Relaxed structures from a DFT study of an O vacancy holding one H in amorphous In-Ga-Zn oxide (In:Ga:Zn = 4:1:1)

They can include metastable forms and reference structures, such as a clean host or a free molecule. Learned potentials proposed many of the starting structures, and made any amorphous part.

A periodic cell (Ga12HIn48O101Zn12, charge +1), relaxed in HSE06:
174
Lattice="13.2307 0 0 0 13.2307 0 0 0 13.2307" pbc="T T T"
Ga 2.594 9.93 0.146
In 8.045 0.248 0.254
O 10.98 4.624 0.334
O 0.788 9.686 0.283
O 6.328 12.358 0.341
In 7.292 8.74 0.384
Ga 10.937 2.843 0.506
In 9.411 5.986 0.641
O 3.514 2.074 0.724
In 4.573 5.933 0.923
Ga 12.74 8.316 0.851
In 12.916 11.341 0.935
O 11.514 9.738 1.114
O 8.724 10.062 1.118
In 7.138 3.685 1.196
O 1.046 12.948 1.23
In 1.907 3.402 1.419
O 11.154 7.076 1.413
O 11.406 12.79 1.403
O 3.707 12.932 1.617
O 3.373 10.35 1.733
Zn 5.113 11.579 1.657
O 0.374 5.081 1.881
O 8.353 7.443 1.94
In 12.773 1.054 2.109
O 6.147 9.867 2.068
Ga 4.672 1.14 2.221
O 8.71 4.555 2.227
O 3.211 4.784 2.162
O 3.605 7.324 2.179
O 6.323 2.074 2.33
O 11.025 2.373 2.292
In 10.051 8.743 2.289
Zn 1.884 6.401 2.389
O 0.419 7.725 2.421
O 8.401 12.96 2.397
O 5.994 5.198 2.528
Zn 2.237 11.788 2.6
In 7.711 10.946 2.859
O 0.943 2.356 2.963
In 4.492 8.964 2.959
O 0.402 10.838 3.092
In 10.367 12.417 3.142
In 12.098 6.23 3.175
O 5.673 12.858 3.321
In 7.494 6.388 3.487
O 3.929 2.178 3.565
In 4.637 4.085 3.608
O 9.674 10.467 3.641
In 10.012 3.56 3.674
In 7.332 0.92 3.896
O 11.391 8.209 3.89
O 12.098 0.103 4.002
In 0.082 9.043 4.033
O 10.466 5.458 4.263
O 5.909 7.879 4.329
O 1.937 12.686 4.285
In 2.362 1.375 4.547
O 3.878 10.238 4.458
O 8.441 2.538 4.625
Zn 0.095 3.585 4.661
O 0.181 5.55 4.728
O 8.608 7.856 4.886
O 6.952 10.855 4.92
In 0.161 11.936 4.969
O 9.48 13.077 4.973
In 5.057 11.928 5.118
O 4.058 5.138 5.22
O 7.538 5.302 5.241
O 1.49 8.071 5.243
H 5.909 2.764 5.331
O 11.528 2.899 5.313
Zn 4.671 6.862 5.27
In 10.365 9.239 5.427
O 12.276 10.204 5.635
O 1.317 2.579 5.726
In 11.149 0.859 5.779
In 7.124 8.96 5.813
O 6.701 0.185 5.907
O 3.851 0.306 5.985
Ga 7.733 3.616 5.95
In 9.366 6.173 6.047
Ga 0.9 6.52 6.122
In 2.9 9.439 6.109
In 8.288 12.089 6.336
O 1.519 10.928 6.64
O 10.642 7.609 6.734
O 8.89 10.094 6.692
In 5.314 1.659 6.766
O 3.821 7.709 6.772
O 12.527 12.818 6.773
O 9.362 4.235 6.965
Zn 3.628 4.806 7.034
O 4.411 10.915 6.976
O 1.645 5.106 7.176
In 11.217 3.382 7.443
In 2.777 12.393 7.406
O 10.213 1.506 7.541
Zn 12.883 10.796 7.53
O 3.834 2.957 7.564
O 6.952 3.4 7.608
In 1.669 2.81 7.719
O 0.298 7.195 7.776
O 6.419 8.651 7.803
O 8.209 6.264 8.112
O 12.862 2.378 8.22
O 1.955 0.819 8.4
In 11.675 7.752 8.43
O 8.919 12.254 8.357
O 12.062 5.083 8.5
Ga 8.181 4.48 8.644
In 4.738 7.344 8.582
Zn 9.533 10.363 8.581
In 12.973 0.407 8.722
O 11.507 9.862 8.67
O 5.349 1.111 8.805
O 4.33 5.359 8.794
Ga 0.7 5.523 8.772
In 5.068 10.568 8.885
Ga 9.722 0.578 9.048
Zn 5.379 3.431 9.05
Ga 7.61 7.741 8.974
O 0.326 11.758 9.245
O 3.435 11.957 9.383
Zn 6.858 0.187 9.556
O 1.483 3.808 9.61
O 8.876 8.844 9.629
O 4.133 8.939 9.746
O 9.637 4.027 9.827
In 3.473 0.954 9.937
O 11.267 0.385 10.048
O 8.342 1.264 10.046
Ga 11.142 5.043 10.131
O 1.637 6.337 10.15
O 6.296 11.664 10.064
O 6.963 4.124 10.164
O 10.949 6.911 10.226
O 6.329 7.163 10.203
Zn 2.028 11.088 10.366
O 0.881 9.557 10.451
O 4.143 2.986 10.62
In 3.087 4.84 10.572
In 12.332 10.615 10.579
Ga 9.843 8.174 11.089
O 1.733 1.084 11.311
In 0.55 2.771 11.337
O 12.343 4.295 11.258
In 8.442 2.942 11.351
In 1.374 7.89 11.413
O 10.783 9.644 11.544
In 4.853 8.127 11.614
In 6.472 5.55 11.678
O 4.439 0.417 11.757
O 4.251 6.022 11.778
In 5.305 11.692 11.915
In 11.161 0.285 12.201
O 3.011 11.364 12.223
O 12.457 11.914 12.173
O 5.902 9.737 12.322
In 4.973 2.359 12.44
O 8.838 7.555 12.456
O 3.019 8.366 12.549
O 9.43 12.377 12.482
O 9.717 1.891 12.748
O 1.495 4.066 12.699
O 8.162 4.68 12.674
O 13.145 7.197 12.668
O 7.05 2.008 12.795
Zn 10.063 10.651 13.025
In 2.59 0.187 13.059
O 12.461 1.903 13.079
In 12.918 5.22 13.115
O 5.5 4.233 13.216
O 6.066 7.099 13.211
